Relaxed crystal structures

KCuScTe3 (Cmcm), relaxed in r2SCAN:
{"group": "Cmcm", "cell": {"a": 4.054, "b": 16.291, "c": 10.881}, "sites": [["K", "4c", 0, 0.2486, 0.25], ["Cu", "4c", 0, 0.5296, 0.25], ["Sc", "4a", 0, 0, 0], ["Te", "4c", 0, 0.929, 0.25], ["Te", "8f", 0, 0.3774, 0.5588]]}
